Relaxed structures from a DFT study of Ru(chd)(CO) adsorbed on Al-terminated RuAl(100)

They can include metastable forms and reference structures, such as a clean host or a free molecule. Learned potentials proposed many of the starting structures, and made any amorphous part.

A slab (Al48C7H8ORu37), relaxed in rev-vdW-DF2 with the first 48 atoms held:
101
Lattice="10.7907 0 0 -4.1503 9.9606 0 0 0 27.5" pbc="T T F"
Al 0 0 6
Al 4.15 0.83 6
Al 8.3 1.66 6
Al 1.66 2.49 6
Al 5.81 3.32 6
Al -0.83 4.15 6
Al 3.32 4.98 6
Al 7.471 5.81 6
Al 0.83 6.64 6
Al 4.98 7.471 6
Al -1.66 8.3 6
Al 2.49 9.131 6
Ru 2.075 0.415 7.496
Ru 6.225 1.245 7.496
Ru -0.415 2.075 7.496
Ru 3.735 2.905 7.496
Ru 7.886 3.735 7.496
Ru 1.245 4.565 7.496
Ru 5.395 5.395 7.496
Ru -1.245 6.225 7.496
Ru 2.905 7.056 7.496
Ru 7.055 7.886 7.496
Ru 0.415 8.716 7.496
Ru 4.565 9.546 7.496
Al 0 0 8.993
Al 4.15 0.83 8.993
Al 8.3 1.66 8.993
Al 1.66 2.49 8.993
Al 5.81 3.32 8.993
Al -0.83 4.15 8.993
Al 3.32 4.98 8.993
Al 7.471 5.81 8.993
Al 0.83 6.64 8.993
Al 4.98 7.471 8.993
Al -1.66 8.3 8.993
Al 2.49 9.131 8.993
Ru 2.075 0.415 10.489
Ru 6.225 1.245 10.489
Ru -0.415 2.075 10.489
Ru 3.735 2.905 10.489
Ru 7.886 3.735 10.489
Ru 1.245 4.565 10.489
Ru 5.395 5.395 10.489
Ru -1.245 6.225 10.489
Ru 2.905 7.056 10.489
Ru 7.055 7.886 10.489
Ru 0.415 8.716 10.489
Ru 4.565 9.546 10.489
Al 4.15 0.85 11.977
Al 8.293 1.659 11.969
Al 1.669 2.489 11.969
Al 5.806 3.311 11.98
Al -0.832 4.158 11.969
Al 3.323 4.979 11.986
Al 7.477 5.818 11.979
Al 0.833 6.637 11.981
Al 4.984 7.469 11.985
Al -1.677 8.293 11.976
Al 2.495 9.13 11.982
Al -4.146 9.954 11.969
Ru 2.071 0.419 13.524
Ru -0.415 2.076 13.511
Ru 7.894 3.73 13.523
Ru 1.25 4.563 13.501
Ru 5.384 5.404 13.52
Ru 2.91 7.053 13.489
Ru 0.419 8.714 13.48
Ru 4.569 9.543 13.501
Ru 6.229 1.219 13.556
Ru 3.727 2.934 13.567
Ru -1.219 6.233 13.555
Ru 7.027 7.884 13.564
Al 10.777 0.004 14.795
Al 4.15 0.819 14.786
Al 8.306 1.641 14.794
Al 1.652 2.502 14.797
Al 5.816 3.325 14.774
Al -0.811 4.154 14.794
Al 7.468 5.805 14.772
Al -1.65 8.306 14.786
Al 0.875 6.626 14.903
Al 4.93 7.486 14.948
Al 2.52 9.095 14.908
Al 3.288 5.025 14.95
Ru 2.849 7.097 16.507
H 5.333 4.103 16.911
H 6.611 6.021 16.917
C 1.333 8.071 16.991
C 4.969 7.322 17.524
H 5.542 8.258 17.496
O 0.458 8.638 17.549
H 2.867 4.186 17.563
C 3.5 5.083 17.566
C 4.99 4.792 17.715
C 5.83 6.073 17.708
C 3.02 6.156 18.41
C 3.805 7.357 18.387
H 5.149 4.229 18.651
H 6.397 6.173 18.651
H 2.122 6.071 19.023
H 3.54 8.229 18.987

A slab (Al48C7H8ORu37), relaxed in rev-vdW-DF2 with the first 48 atoms held:
101
Lattice="10.7907 0 0 -4.1503 9.9606 0 0 0 27.5" pbc="T T F"
Al 0 0 6
Al 4.15 0.83 6
Al 8.3 1.66 6
Al 1.66 2.49 6
Al 5.81 3.32 6
Al -0.83 4.15 6
Al 3.32 4.98 6
Al 7.471 5.81 6
Al 0.83 6.64 6
Al 4.98 7.471 6
Al -1.66 8.3 6
Al 2.49 9.131 6
Ru 2.075 0.415 7.496
Ru 6.225 1.245 7.496
Ru -0.415 2.075 7.496
Ru 3.735 2.905 7.496
Ru 7.886 3.735 7.496
Ru 1.245 4.565 7.496
Ru 5.395 5.395 7.496
Ru -1.245 6.225 7.496
Ru 2.905 7.056 7.496
Ru 7.055 7.886 7.496
Ru 0.415 8.716 7.496
Ru 4.565 9.546 7.496
Al 0 0 8.993
Al 4.15 0.83 8.993
Al 8.3 1.66 8.993
Al 1.66 2.49 8.993
Al 5.81 3.32 8.993
Al -0.83 4.15 8.993
Al 3.32 4.98 8.993
Al 7.471 5.81 8.993
Al 0.83 6.64 8.993
Al 4.98 7.471 8.993
Al -1.66 8.3 8.993
Al 2.49 9.131 8.993
Ru 2.075 0.415 10.489
Ru 6.225 1.245 10.489
Ru -0.415 2.075 10.489
Ru 3.735 2.905 10.489
Ru 7.886 3.735 10.489
Ru 1.245 4.565 10.489
Ru 5.395 5.395 10.489
Ru -1.245 6.225 10.489
Ru 2.905 7.056 10.489
Ru 7.055 7.886 10.489
Ru 0.415 8.716 10.489
Ru 4.565 9.546 10.489
Al 4.152 0.848 11.976
Al 8.294 1.654 11.972
Al 1.667 2.489 11.967
Al 5.808 3.302 11.979
Al -0.834 4.156 11.967
Al 3.33 4.983 11.982
Al 7.486 5.82 11.977
Al 0.828 6.651 11.982
Al 4.983 7.467 11.985
Al -1.676 8.292 11.98
Al 2.486 9.132 11.984
Al 6.637 9.952 11.972
Ru 2.068 0.421 13.521
Ru -0.413 2.079 13.519
Ru 7.893 3.732 13.52
Ru 1.254 4.579 13.478
Ru 5.408 5.393 13.503
Ru 2.907 7.06 13.487
Ru 0.408 8.726 13.503
Ru 4.55 9.523 13.517
Ru 6.226 1.214 13.564
Ru 3.73 2.932 13.558
Ru -1.219 6.231 13.558
Ru 7.026 7.875 13.567
Al 10.77 0 14.773
Al 4.14 0.83 14.795
Al 8.307 1.642 14.771
Al 1.654 2.519 14.787
Al 5.816 3.322 14.793
Al -0.801 4.156 14.787
Al 7.474 5.801 14.796
Al -1.661 8.307 14.793
Al 3.34 5.028 14.903
Al 0.866 6.676 14.906
Al 4.936 7.433 14.947
Al 2.471 9.078 14.947
Ru 2.866 7.001 16.507
H 8.104 0.792 16.919
H 5.867 9.47 16.917
C 1.884 5.49 16.989
O 1.313 4.618 17.547
C 2.647 9.118 17.532
H 1.712 9.695 17.506
H 5.775 7.004 17.563
C 4.88 7.641 17.57
C 8.048 0.014 17.712
C 5.176 9.13 17.72
C 3.805 7.163 18.412
C 2.607 7.953 18.392
H 7.954 0.584 18.653
H 5.739 9.287 18.656
H 3.887 6.263 19.022
H 1.735 7.687 18.99

A slab (Al48C7H8ORu37), relaxed in rev-vdW-DF2 with the first 48 atoms held:
101
Lattice="10.7907 0 0 -4.1503 9.9606 0 0 0 27.5" pbc="T T F"
Al 0 0 6
Al 4.15 0.83 6
Al 8.3 1.66 6
Al 1.66 2.49 6
Al 5.81 3.32 6
Al -0.83 4.15 6
Al 3.32 4.98 6
Al 7.471 5.81 6
Al 0.83 6.64 6
Al 4.98 7.471 6
Al -1.66 8.3 6
Al 2.49 9.131 6
Ru 2.075 0.415 7.496
Ru 6.225 1.245 7.496
Ru -0.415 2.075 7.496
Ru 3.735 2.905 7.496
Ru 7.886 3.735 7.496
Ru 1.245 4.565 7.496
Ru 5.395 5.395 7.496
Ru -1.245 6.225 7.496
Ru 2.905 7.056 7.496
Ru 7.055 7.886 7.496
Ru 0.415 8.716 7.496
Ru 4.565 9.546 7.496
Al 0 0 8.993
Al 4.15 0.83 8.993
Al 8.3 1.66 8.993
Al 1.66 2.49 8.993
Al 5.81 3.32 8.993
Al -0.83 4.15 8.993
Al 3.32 4.98 8.993
Al 7.471 5.81 8.993
Al 0.83 6.64 8.993
Al 4.98 7.471 8.993
Al -1.66 8.3 8.993
Al 2.49 9.131 8.993
Ru 2.075 0.415 10.489
Ru 6.225 1.245 10.489
Ru -0.415 2.075 10.489
Ru 3.735 2.905 10.489
Ru 7.886 3.735 10.489
Ru 1.245 4.565 10.489
Ru 5.395 5.395 10.489
Ru -1.245 6.225 10.489
Ru 2.905 7.056 10.489
Ru 7.055 7.886 10.489
Ru 0.415 8.716 10.489
Ru 4.565 9.546 10.489
Al 4.154 0.825 11.967
Al 8.303 1.678 11.98
Al 1.653 2.492 11.967
Al 5.817 3.327 11.972
Al -0.832 4.132 11.976
Al 3.324 4.989 11.972
Al 7.475 5.809 11.985
Al 0.846 6.649 11.98
Al 4.977 7.474 11.985
Al -1.659 8.29 11.982
Al 2.475 9.121 11.977
Al 6.63 9.958 11.982
Ru 2.066 0.402 13.477
Ru 6.218 1.249 13.521
Ru 3.733 2.902 13.519
Ru 1.252 4.559 13.521
Ru 5.41 5.418 13.517
Ru -1.238 6.215 13.503
Ru 7.053 7.881 13.487
Ru 4.553 9.548 13.503
Ru -0.41 2.049 13.558
Ru 7.885 3.766 13.565
Ru 2.934 7.067 13.566
Ru 0.389 8.71 13.558
Al 4.122 0.824 14.787
Al 8.295 1.658 14.793
Al 1.666 2.461 14.787
Al 5.803 3.339 14.772
Al -0.82 4.15 14.795
Al 3.34 4.981 14.773
Al 0.831 6.634 14.793
Al 2.486 9.14 14.796
Al 7.489 5.864 14.946
Al 5.024 7.509 14.947
Al -1.695 8.264 14.904
Al 6.622 9.914 14.905
Ru 7.095 7.941 16.506
H 5.972 4.207 16.916
H 4.064 5.497 16.922
C -2.696 9.44 16.988
O 2.033 0.346 17.547
H 8.223 5.24 17.522
C 7.293 5.824 17.544
H 4.183 7.966 17.548
C 5.072 7.322 17.56
C 6.033 4.98 17.714
C 4.762 5.836 17.72
C 7.337 6.993 18.397
C 6.147 7.794 18.407
H 6.117 4.404 18.652
H 4.201 5.691 18.66
H -2.581 7.255 18.997
H 6.069 8.697 19.014

A slab (Al48C7H8ORu37), relaxed in rev-vdW-DF2 with the first 48 atoms held:
101
Lattice="10.7907 0 0 -4.1503 9.9606 0 0 0 27.5" pbc="T T F"
Al 0 0 6
Al 4.15 0.83 6
Al 8.3 1.66 6
Al 1.66 2.49 6
Al 5.81 3.32 6
Al -0.83 4.15 6
Al 3.32 4.98 6
Al 7.471 5.81 6
Al 0.83 6.64 6
Al 4.98 7.471 6
Al -1.66 8.3 6
Al 2.49 9.131 6
Ru 2.075 0.415 7.496
Ru 6.225 1.245 7.496
Ru -0.415 2.075 7.496
Ru 3.735 2.905 7.496
Ru 7.886 3.735 7.496
Ru 1.245 4.565 7.496
Ru 5.395 5.395 7.496
Ru -1.245 6.225 7.496
Ru 2.905 7.056 7.496
Ru 7.055 7.886 7.496
Ru 0.415 8.716 7.496
Ru 4.565 9.546 7.496
Al 0 0 8.993
Al 4.15 0.83 8.993
Al 8.3 1.66 8.993
Al 1.66 2.49 8.993
Al 5.81 3.32 8.993
Al -0.83 4.15 8.993
Al 3.32 4.98 8.993
Al 7.471 5.81 8.993
Al 0.83 6.64 8.993
Al 4.98 7.471 8.993
Al -1.66 8.3 8.993
Al 2.49 9.131 8.993
Ru 2.075 0.415 10.489
Ru 6.225 1.245 10.489
Ru -0.415 2.075 10.489
Ru 3.735 2.905 10.489
Ru 7.886 3.735 10.489
Ru 1.245 4.565 10.489
Ru 5.395 5.395 10.489
Ru -1.245 6.225 10.489
Ru 2.905 7.056 10.489
Ru 7.055 7.886 10.489
Ru 0.415 8.716 10.489
Ru 4.565 9.546 10.489
Al 4.158 0.829 11.971
Al 8.302 1.638 11.978
Al 1.656 2.497 11.972
Al 5.817 3.309 11.973
Al -0.807 4.16 11.979
Al 3.308 4.984 11.976
Al 7.479 5.814 11.979
Al 0.81 6.633 11.981
Al 4.978 7.479 11.974
Al -1.661 8.293 11.976
Al 2.489 9.151 11.98
Al 6.636 9.957 11.975
Ru 5.39 5.389 13.44
Ru 2.078 0.418 13.519
Ru -0.406 2.071 13.534
Ru 3.746 2.92 13.487
Ru 7.901 3.727 13.483
Ru 2.892 7.061 13.496
Ru 7.047 7.87 13.518
Ru 0.406 8.723 13.534
Ru 6.223 1.276 13.57
Ru 1.276 4.575 13.567
Ru -1.274 6.217 13.569
Ru 4.569 9.519 13.559
Al 4.144 0.863 14.796
Al 8.307 1.659 14.797
Al 1.695 2.498 14.793
Al -0.827 4.146 14.798
Al 0.828 6.647 14.801
Al -1.684 8.301 14.799
Al 2.486 9.13 14.798
Al -4.14 9.939 14.794
Al 5.831 3.388 14.895
Al 3.379 5.011 14.924
Al 7.402 5.757 14.9
Al 4.964 7.393 14.863
Ru 5.379 5.363 16.544
C 4.654 3.729 17.108
H 5.327 8.333 17.153
H 7.625 7.164 17.318
C 5.43 7.324 17.575
O 4.197 2.8 17.67
C 6.719 6.696 17.716
H 3.33 6.952 17.879
C 4.333 6.573 18.108
H 7.638 4.853 18.335
C 6.709 5.431 18.368
C 4.471 5.882 19.451
H 3.663 5.143 19.564
C 5.847 5.205 19.595
H 5.731 4.124 19.765
H 4.321 6.629 20.253
H 6.383 5.599 20.478

A slab (Al48C7H8ORu37), relaxed in rev-vdW-DF2 with the first 48 atoms held:
101
Lattice="10.7907 0 0 -4.1503 9.9606 0 0 0 27.5" pbc="T T F"
Al 0 0 6
Al 4.15 0.83 6
Al 8.3 1.66 6
Al 1.66 2.49 6
Al 5.81 3.32 6
Al -0.83 4.15 6
Al 3.32 4.98 6
Al 7.471 5.81 6
Al 0.83 6.64 6
Al 4.98 7.471 6
Al -1.66 8.3 6
Al 2.49 9.131 6
Ru 2.075 0.415 7.496
Ru 6.225 1.245 7.496
Ru -0.415 2.075 7.496
Ru 3.735 2.905 7.496
Ru 7.886 3.735 7.496
Ru 1.245 4.565 7.496
Ru 5.395 5.395 7.496
Ru -1.245 6.225 7.496
Ru 2.905 7.056 7.496
Ru 7.055 7.886 7.496
Ru 0.415 8.716 7.496
Ru 4.565 9.546 7.496
Al 0 0 8.993
Al 4.15 0.83 8.993
Al 8.3 1.66 8.993
Al 1.66 2.49 8.993
Al 5.81 3.32 8.993
Al -0.83 4.15 8.993
Al 3.32 4.98 8.993
Al 7.471 5.81 8.993
Al 0.83 6.64 8.993
Al 4.98 7.471 8.993
Al -1.66 8.3 8.993
Al 2.49 9.131 8.993
Ru 2.075 0.415 10.489
Ru 6.225 1.245 10.489
Ru -0.415 2.075 10.489
Ru 3.735 2.905 10.489
Ru 7.886 3.735 10.489
Ru 1.245 4.565 10.489
Ru 5.395 5.395 10.489
Ru -1.245 6.225 10.489
Ru 2.905 7.056 10.489
Ru 7.055 7.886 10.489
Ru 0.415 8.716 10.489
Ru 4.565 9.546 10.489
Al 4.14 0.84 11.979
Al 8.309 1.655 11.967
Al 1.666 2.503 11.983
Al 5.801 3.328 11.97
Al -0.823 4.148 11.969
Al 3.319 4.963 11.981
Al 7.463 5.816 11.971
Al 0.833 6.628 11.977
Al 4.995 7.479 11.98
Al -1.674 8.305 11.976
Al 2.503 9.131 11.974
Al 6.632 9.953 11.983
Ru 0.42 8.711 13.439
Ru 2.081 0.413 13.523
Ru 6.228 1.251 13.481
Ru -0.42 2.081 13.518
Ru 7.885 3.735 13.526
Ru 5.399 5.395 13.529
Ru -1.245 6.223 13.491
Ru 2.901 7.059 13.491
Ru 3.741 2.881 13.572
Ru 1.24 4.592 13.569
Ru 7.076 7.891 13.567
Ru 4.539 9.542 13.57
Al 0.005 0.012 14.795
Al 8.288 1.659 14.794
Al 1.654 2.482 14.798
Al 5.813 3.307 14.798
Al -0.834 4.166 14.798
Al 3.32 4.999 14.796
Al 7.485 5.815 14.798
Al 4.963 7.464 14.797
Al 4.198 0.762 14.895
Al 0.802 6.699 14.92
Al -1.584 8.289 14.867
Al 2.425 9.145 14.894
Ru 0.448 8.702 16.544
C 2.063 7.93 17.102
H -2.514 8.732 17.176
H 2.86 1.045 17.311
C -1.501 8.817 17.592
C 3.312 0.13 17.708
O 2.984 7.454 17.663
H -1.177 6.713 17.917
C -0.772 7.709 18.13
C 4.585 0.094 18.345
H 5.187 1.007 18.294
C -0.062 7.845 19.463
H 0.66 7.022 19.576
C 0.648 9.206 19.584
H 1.727 9.067 19.748
H -0.802 7.719 20.276
H 0.272 9.763 20.461
